Relaxed structures: P63/mmc AuSn(10-11) on P3121 BeF2(10-11)

3 cells of AuSn(10-11) on 3 of BeF2(10-11), with [01-1-1] along [1-10-1]; the film is strained by +2.8% and −0.4% in the plane and −1.3% along its normal. The learned potential PET-MAD placed the film on the substrate, for up to three pairs of terminations. DFT then relaxed up to 6 Å on each side of the interface, with the rest of the substrate held and the rest of the film rigid, and the same atoms of each slab alone.

The interface (24 Au, 54 Be, 108 F and 24 Sn atoms), relaxed in r2SCAN+rVV10:
210
Lattice="-6.9192 -6.473 0 6.9192 -6.473 0 0 0 44.8" pbc="T T F"
F 1.213 -11.38 7.16
F -1.093 -4.907 7.16
F 3.52 -4.907 7.16
F -0.564 -9.664 7.928
F -2.87 -3.191 7.928
F 1.743 -3.191 7.928
Be 0.357 -10.916 8.211
F -2.571 -8.079 8.208
F 2.042 -8.079 8.208
Be -1.949 -4.443 8.211
Be 2.663 -4.443 8.211
F -0.264 -1.606 8.208
Be -3.484 -6.931 8.481
Be 1.129 -6.931 8.481
Be 5.742 -6.931 8.481
F -0.716 -12.044 8.712
Be -1.179 -8.558 8.736
Be 3.434 -8.558 8.736
F -4.908 -7.265 8.656
F -0.296 -7.265 8.656
F 4.317 -7.265 8.656
F -3.023 -5.571 8.712
F 1.59 -5.571 8.712
Be 1.127 -2.085 8.736
F 1.096 -10.588 9.585
F -1.211 -4.115 9.585
F 3.402 -4.115 9.585
F -1.28 -8.895 10.244
F 3.333 -8.895 10.244
F 1.026 -2.421 10.244
Be 1.071 -10.948 11.066
F -2.999 -7.292 11.094
F 1.613 -7.292 11.094
Be -1.235 -4.475 11.066
Be 3.377 -4.475 11.066
F -0.693 -0.819 11.094
F -4.956 -5.724 11.342
F -0.343 -5.724 11.342
F 4.27 -5.724 11.342
Be -2.128 -8.541 11.479
Be 2.484 -8.541 11.479
Be 0.178 -2.068 11.479
F -0.344 -11.288 11.583
F -2.65 -4.815 11.583
F 1.963 -4.815 11.583
F -3.044 -9.715 11.864
F 1.569 -9.715 11.864
Be -3.539 -6.035 11.859
Be 1.074 -6.035 11.859
Be 5.687 -6.035 11.859
F -0.737 -3.242 11.864
F -1.224 -8.237 12.689
F 3.389 -8.237 12.689
F 1.082 -1.764 12.689
F -3.531 -6.349 13.373
F 1.082 -6.349 13.373
F 5.695 -6.349 13.373
Be -1.252 -8.524 14.213
Be 3.361 -8.524 14.213
Be 1.055 -2.051 14.213
F 1.604 -11.315 14.266
F -0.702 -4.842 14.266
F 3.911 -4.842 14.266
F -0.38 -9.771 14.512
F -2.687 -3.298 14.512
F 1.926 -3.298 14.512
Be -4.416 -6.06 14.603
Be 0.197 -6.06 14.603
Be 4.809 -6.06 14.603
F -2.687 -8.822 14.694
F 1.926 -8.822 14.694
F -0.38 -2.349 14.694
F -5.315 -7.279 14.939
F -0.702 -7.279 14.939
F 3.911 -7.279 14.939
Be 1.055 -10.07 14.993
Be -1.252 -3.597 14.993
Be 3.361 -3.597 14.993
F -3.531 -5.771 15.832
F 1.082 -5.771 15.832
F 5.695 -5.771 15.832
F 1.082 -10.357 16.516
F -1.224 -3.884 16.516
F 3.389 -3.884 16.516
F -0.702 -8.85 17.41
F 3.911 -8.85 17.41
Be -3.558 -6.058 17.356
Be 1.055 -6.058 17.356
Be 5.668 -6.058 17.356
F 1.605 -2.377 17.41
Be 0.196 -10.068 17.746
F -2.687 -7.306 17.655
F 1.926 -7.306 17.655
Be -2.11 -3.595 17.746
Be 2.503 -3.595 17.746
F -0.38 -0.833 17.655
F -4.993 -6.357 17.837
F -0.38 -6.357 17.837
F 4.232 -6.357 17.837
F -0.702 -11.286 18.082
Be -1.251 -7.604 18.136
Be 3.361 -7.604 18.136
F -3.008 -4.813 18.082
F 1.605 -4.813 18.082
Be 1.055 -1.131 18.136
F 1.082 -9.779 18.976
F -1.224 -3.306 18.976
F 3.389 -3.306 18.976
F -1.224 -7.891 19.66
F 3.389 -7.891 19.66
F 1.082 -1.418 19.66
Be 1.063 -10.08 20.488
F -3.033 -6.41 20.453
Be -1.258 -3.605 20.495
Be 3.364 -3.61 20.496
F 1.574 -6.417 20.555
F 6.263 -6.383 20.653
F -5.007 -4.863 20.754
F -0.392 -4.854 20.781
F 4.255 -4.842 20.796
Be -2.144 -7.607 20.864
Be 2.512 -7.596 20.889
F -2.701 -3.917 20.945
Be 0.228 -1.159 20.934
F -0.367 -10.345 20.988
F 1.928 -3.924 20.954
F -3.016 -8.835 21.225
Be -3.567 -5.179 21.217
F -0.701 -2.37 21.231
Be -1.238 -11.594 21.327
F 1.64 -8.85 21.269
Be 1.037 -5.152 21.279
F -1.276 -7.286 22.1
F 3.416 -7.264 22.09
F -5.79 -7.423 22.171
F -3.543 -5.531 22.7
F 1.056 -5.418 22.788
F -1.223 -11.791 22.852
Be -1.269 -7.585 23.613
Be 3.48 -7.587 23.601
F 1.659 -10.476 23.738
Be 1.14 -1.169 23.717
F -0.338 -8.869 23.819
F 4.337 -8.847 23.815
Be 1.117 -9.13 23.919
F 2.007 -7.948 24.049
F -0.611 -3.92 23.961
Be -4.218 -5.216 24.07
Be 0.302 -5.174 24.135
F 3.967 -3.928 24.072
F 1.985 -2.415 24.088
F -2.652 -7.932 24.164
Be 4.927 -5.145 24.191
F -0.311 -1.425 24.21
F -5.188 -6.401 24.401
F -0.63 -6.418 24.355
F 4.017 -6.403 24.384
Be -1.228 -2.639 24.506
Be -3.534 -9.119 24.699
F -3.22 -4.865 25.072
F -1.019 -11.454 25.343
F 1.284 -5.039 25.251
Sn -1.703 -2.652 27.12
Au -3.626 -9.144 27.153
Sn -1.718 -7.048 27.274
Sn -1.782 -11.242 27.437
Sn 1.635 -4.832 27.488
Sn 1.685 -9.134 27.579
Sn -5.253 -6.998 27.65
Au 3.314 -6.973 27.587
Au -3.599 -4.833 27.649
Au -0.849 -4.783 28.727
Au 6.054 -7.037 28.809
Au -0.811 -9.103 28.946
Sn -3.411 -9.081 30.148
Sn 3.539 -6.958 30.32
Sn -3.359 -4.806 30.311
Au 1.655 -9.113 30.422
Au -5.324 -6.987 30.481
Au 1.589 -4.769 30.477
Sn -0.326 -6.911 30.64
Sn -0.353 -2.67 30.62
Sn -0.249 -11.312 30.694
Au 4.011 -9.113 32.015
Au -2.908 -6.955 32.015
Au 4.011 -4.798 32.015
Sn 1.405 -9.117 33.317
Sn -5.515 -6.959 33.317
Sn 1.405 -4.801 33.317
Au -0.511 -11.271 33.555
Au -0.511 -6.956 33.555
Au -0.511 -2.641 33.555
Sn -2.401 -9.113 33.779
Sn 4.519 -6.955 33.779
Sn -2.401 -4.798 33.779
Au 1.947 -6.959 35.059
Au -4.973 -4.801 35.059
Au 1.946 -2.643 35.059
Sn -0.808 -11.276 36.301
Sn -0.808 -6.96 36.301
Sn -0.808 -2.645 36.301
Au -2.61 -9.117 36.673
Au 4.309 -6.959 36.673
Au -2.61 -4.802 36.673
Sn 2.579 -9.117 36.953
Sn -4.34 -6.96 36.953
Sn 2.579 -4.802 36.953
Au 0.047 -9.119 37.673
Au 0.047 -4.804 37.673
Au 0.047 -0.489 37.673

The strained slab of P63/mmc AuSn(10-11) alone (24 Au and 24 Sn atoms), relaxed in r2SCAN+rVV10:
48
Lattice="-6.9192 -6.473 0 6.9192 -6.473 0 0 0 24" pbc="T T F"
Sn -1.657 -11.263 6.697
Sn -1.657 -6.947 6.697
Sn -1.656 -2.632 6.697
Au -3.539 -9.11 7.086
Au 3.38 -6.952 7.086
Au -3.538 -4.795 7.086
Sn 1.722 -9.11 7.156
Sn -5.197 -6.952 7.156
Sn 1.722 -4.794 7.156
Au -0.836 -9.102 8.38
Au 6.084 -6.944 8.38
Au -0.836 -4.787 8.38
Sn -3.352 -9.097 9.823
Sn 3.567 -6.939 9.823
Sn -3.352 -4.782 9.823
Au 1.624 -9.1 10.002
Au -5.295 -6.942 10.003
Au 1.624 -4.785 10.003
Sn -0.311 -11.259 10.187
Sn -0.311 -6.943 10.187
Sn -0.311 -2.628 10.187
Au 4.032 -9.095 11.563
Au -2.887 -6.938 11.563
Au 4.032 -4.78 11.563
Sn 1.426 -9.099 12.864
Sn -5.493 -6.942 12.864
Sn 1.426 -4.784 12.864
Au -0.489 -11.254 13.102
Au -0.49 -6.938 13.102
Au -0.49 -2.623 13.102
Sn -2.379 -9.096 13.326
Sn 4.54 -6.938 13.326
Sn -2.379 -4.78 13.326
Au 1.968 -6.941 14.607
Au -4.952 -4.784 14.607
Au 1.968 -2.626 14.607
Sn -0.787 -11.258 15.849
Sn -0.787 -6.943 15.849
Sn -0.787 -2.628 15.849
Au -2.589 -9.1 16.221
Au 4.33 -6.942 16.221
Au -2.589 -4.784 16.221
Sn 2.6 -9.1 16.501
Sn -4.319 -6.942 16.501
Sn 2.6 -4.784 16.501
Au 0.069 -9.102 17.22
Au 0.069 -4.787 17.22
Au 0.069 -0.471 17.22

The interface (24 Au, 54 Be, 108 F and 24 Sn atoms), relaxed in r2SCAN+rVV10:
210
Lattice="-6.9192 -6.473 0 6.9192 -6.473 0 0 0 44.8" pbc="T T F"
F 1.213 -11.38 7.268
F -1.093 -4.907 7.268
F 3.52 -4.907 7.268
F -0.564 -9.664 8.035
F -2.87 -3.191 8.035
F 1.743 -3.191 8.035
Be 0.357 -10.916 8.318
F -2.571 -8.079 8.316
F 2.042 -8.079 8.316
Be -1.949 -4.443 8.318
Be 2.663 -4.443 8.318
F -0.264 -1.606 8.316
Be -3.484 -6.931 8.589
Be 1.129 -6.931 8.589
Be 5.742 -6.931 8.589
F -0.716 -12.044 8.82
Be -1.179 -8.558 8.844
Be 3.434 -8.558 8.844
F -4.908 -7.265 8.764
F -0.296 -7.265 8.764
F 4.317 -7.265 8.764
F -3.023 -5.571 8.82
F 1.59 -5.571 8.82
Be 1.127 -2.085 8.844
F 1.096 -10.588 9.692
F -1.211 -4.115 9.692
F 3.402 -4.115 9.692
F -1.28 -8.895 10.352
F 3.333 -8.895 10.352
F 1.026 -2.421 10.352
Be 1.071 -10.948 11.174
F -2.999 -7.292 11.202
F 1.613 -7.292 11.202
Be -1.235 -4.475 11.174
Be 3.377 -4.475 11.174
F -0.693 -0.819 11.202
F -4.956 -5.724 11.45
F -0.343 -5.724 11.45
F 4.27 -5.724 11.45
Be -2.128 -8.541 11.587
Be 2.484 -8.541 11.587
Be 0.178 -2.068 11.587
F -0.344 -11.288 11.691
F -2.65 -4.815 11.691
F 1.963 -4.815 11.691
F -3.044 -9.715 11.972
F 1.569 -9.715 11.972
Be -3.539 -6.035 11.967
Be 1.074 -6.035 11.967
Be 5.687 -6.035 11.967
F -0.737 -3.242 11.972
F -1.224 -8.237 12.797
F 3.389 -8.237 12.797
F 1.082 -1.764 12.797
F -3.531 -6.349 13.481
F 1.082 -6.349 13.481
F 5.695 -6.349 13.481
Be -1.252 -8.524 14.321
Be 3.361 -8.524 14.321
Be 1.055 -2.051 14.321
F 1.604 -11.315 14.374
F -0.702 -4.842 14.374
F 3.911 -4.842 14.374
F -0.38 -9.771 14.62
F -2.687 -3.298 14.62
F 1.926 -3.298 14.62
Be -4.416 -6.06 14.71
Be 0.197 -6.06 14.71
Be 4.809 -6.06 14.71
F -2.687 -8.822 14.801
F 1.926 -8.822 14.801
F -0.38 -2.349 14.801
F -5.315 -7.279 15.047
F -0.702 -7.279 15.047
F 3.911 -7.279 15.047
Be 1.055 -10.07 15.1
Be -1.252 -3.597 15.1
Be 3.361 -3.597 15.1
F -3.531 -5.771 15.94
F 1.082 -5.771 15.94
F 5.695 -5.771 15.94
F 1.082 -10.357 16.624
F -1.224 -3.884 16.624
F 3.389 -3.884 16.624
F -0.702 -8.85 17.517
F 3.911 -8.85 17.517
Be -3.558 -6.058 17.464
Be 1.055 -6.058 17.464
Be 5.668 -6.058 17.464
F 1.605 -2.377 17.517
F -2.687 -7.306 17.763
F 1.926 -7.306 17.763
F -0.38 -0.833 17.763
Be 0.196 -10.068 17.854
F -4.993 -6.357 17.945
F -0.38 -6.357 17.945
F 4.232 -6.357 17.945
Be -2.11 -3.595 17.854
Be 2.503 -3.595 17.854
F -0.702 -11.286 18.19
Be -1.251 -7.604 18.244
Be 3.361 -7.604 18.244
F -3.008 -4.813 18.19
F 1.605 -4.813 18.19
Be 1.055 -1.131 18.244
F 1.082 -9.779 19.084
F -1.224 -3.306 19.084
F 3.389 -3.306 19.084
F -1.224 -7.891 19.767
F 3.389 -7.891 19.767
F 1.082 -1.418 19.767
Be 1.07 -10.094 20.598
F 1.569 -6.416 20.594
F 6.179 -6.422 20.571
Be -1.261 -3.613 20.597
Be 3.356 -3.616 20.594
F -2.961 -6.416 20.744
F -4.979 -4.871 20.869
F -0.397 -4.864 20.858
F 4.226 -4.86 20.866
Be -2.061 -7.638 21.042
Be 2.476 -7.61 20.981
Be 0.167 -1.135 20.975
F -0.373 -10.402 21.059
F -2.691 -3.903 21.083
F 1.923 -3.92 21.07
Be -1.256 -11.65 21.323
F 1.619 -8.855 21.342
Be 1.033 -5.176 21.345
F -0.696 -2.376 21.344
F -2.993 -8.862 21.374
Be -3.558 -5.152 21.417
F -5.917 -7.259 22.224
F 3.334 -7.257 22.215
F -1.138 -7.444 22.275
F 1.034 -5.489 22.833
F 5.7 -5.506 22.821
F -3.573 -5.403 22.917
Be 3.396 -7.575 23.728
Be 1.067 -1.086 23.74
Be -1.098 -7.626 23.825
F 4.262 -8.873 23.896
F -0.701 -3.994 23.922
F 3.976 -4.003 23.87
F 1.99 -2.361 23.885
Be -3.503 -9.14 24.107
F 1.705 -10.399 24.157
F -2.583 -7.979 24.249
Be 0.362 -5.161 24.216
Be 4.975 -5.224 24.159
F -0.26 -8.862 24.267
F 1.987 -7.865 24.277
Be -4.249 -5.181 24.319
Be -1.258 -2.695 24.347
F -0.33 -1.502 24.295
F -5.253 -6.401 24.499
F -0.565 -6.399 24.531
F 4.061 -6.432 24.486
Be 1.183 -9.107 24.718
F -0.964 -11.386 25.229
F 1.367 -4.761 25.185
F -3.262 -5.058 25.381
Au 2.741 -9.253 26.992
Au -4.124 -7.167 27.22
Au 2.904 -4.887 27.309
Sn -1.422 -11.39 27.481
Sn -1.562 -2.795 27.541
Sn -1.552 -7.111 27.712
Au 0.15 -9.239 27.949
Au 0.141 -4.985 28.121
Au 0.098 -0.6 28.073
Sn 1.948 -7.121 28.418
Sn -5.005 -4.932 28.448
Sn 1.765 -2.779 28.456
Au -2.275 -4.848 29.508
Au 4.67 -7.268 29.569
Au -2.123 -9.228 29.663
Sn 0.438 -9.261 30.902
Sn 0.33 -0.65 30.937
Sn 0.355 -4.937 30.968
Au 2.332 -2.782 31.142
Au 2.311 -7.064 31.182
Au -4.635 -5.004 31.198
Sn -2.682 -7.051 31.317
Sn 4.237 -4.982 31.317
Sn -2.762 -2.825 31.43
Au -0.113 -11.423 32.686
Au -0.113 -7.108 32.686
Au -0.113 -2.792 32.686
Sn 2.469 -7.109 34.04
Sn -4.45 -4.951 34.04
Sn 2.469 -2.794 34.04
Au -2.536 -7.109 34.25
Au 4.383 -4.951 34.25
Au -2.536 -2.793 34.25
Sn -0.644 -9.266 34.439
Sn -0.644 -4.95 34.439
Sn -0.644 -0.635 34.439
Au 1.888 -9.265 35.812
Au -5.031 -7.107 35.812
Au 1.888 -4.95 35.812
Sn -2.475 -7.098 37.107
Sn 4.444 -4.94 37.107
Sn -2.475 -2.783 37.107
Au -0.815 -9.258 37.214
Au 6.105 -7.101 37.214
Au -0.815 -4.943 37.214
Sn 1.076 -11.418 37.494
Sn 1.076 -7.103 37.494
Sn 1.076 -2.787 37.494

The strained slab of P63/mmc AuSn(10-11) alone (24 Au and 24 Sn atoms), relaxed in r2SCAN+rVV10:
48
Lattice="-6.9192 -6.473 0 6.9192 -6.473 0 0 0 24" pbc="T T F"
Au 2.799 -9.297 6.849
Au -4.12 -7.139 6.849
Au 2.799 -4.982 6.846
Sn -1.541 -11.455 7.332
Sn -1.54 -7.14 7.331
Sn -1.54 -2.825 7.331
Au 0.131 -9.297 7.813
Au 0.132 -4.982 7.813
Au 0.132 -0.667 7.813
Sn 1.905 -7.139 8.145
Sn -5.016 -4.982 8.145
Sn 1.905 -2.824 8.144
Au -2.262 -9.297 9.284
Au 4.657 -7.138 9.284
Au -2.262 -4.982 9.284
Sn 0.324 -9.296 10.674
Sn 0.325 -4.98 10.674
Sn 0.324 -0.664 10.674
Au 2.269 -7.14 10.9
Au -4.649 -4.981 10.9
Au 2.269 -2.823 10.9
Sn -2.73 -7.139 11.072
Sn 4.188 -4.981 11.073
Sn -2.73 -2.824 11.072
Au -0.147 -11.452 12.412
Au -0.147 -7.137 12.412
Au -0.147 -2.822 12.412
Sn 2.436 -7.138 13.765
Sn -4.484 -4.981 13.765
Sn 2.436 -2.823 13.765
Au -2.57 -7.138 13.976
Au 4.35 -4.98 13.976
Au -2.57 -2.823 13.976
Sn -0.678 -9.295 14.165
Sn -0.678 -4.98 14.165
Sn -0.678 -0.664 14.165
Au 1.854 -9.294 15.538
Au -5.065 -7.137 15.538
Au 1.854 -4.979 15.538
Sn -2.509 -7.127 16.832
Sn 4.41 -4.97 16.832
Sn -2.509 -2.812 16.832
Au -0.848 -9.288 16.94
Au 6.071 -7.13 16.94
Au -0.848 -4.972 16.94
Sn 1.042 -11.447 17.22
Sn 1.042 -7.132 17.22
Sn 1.042 -2.817 17.22
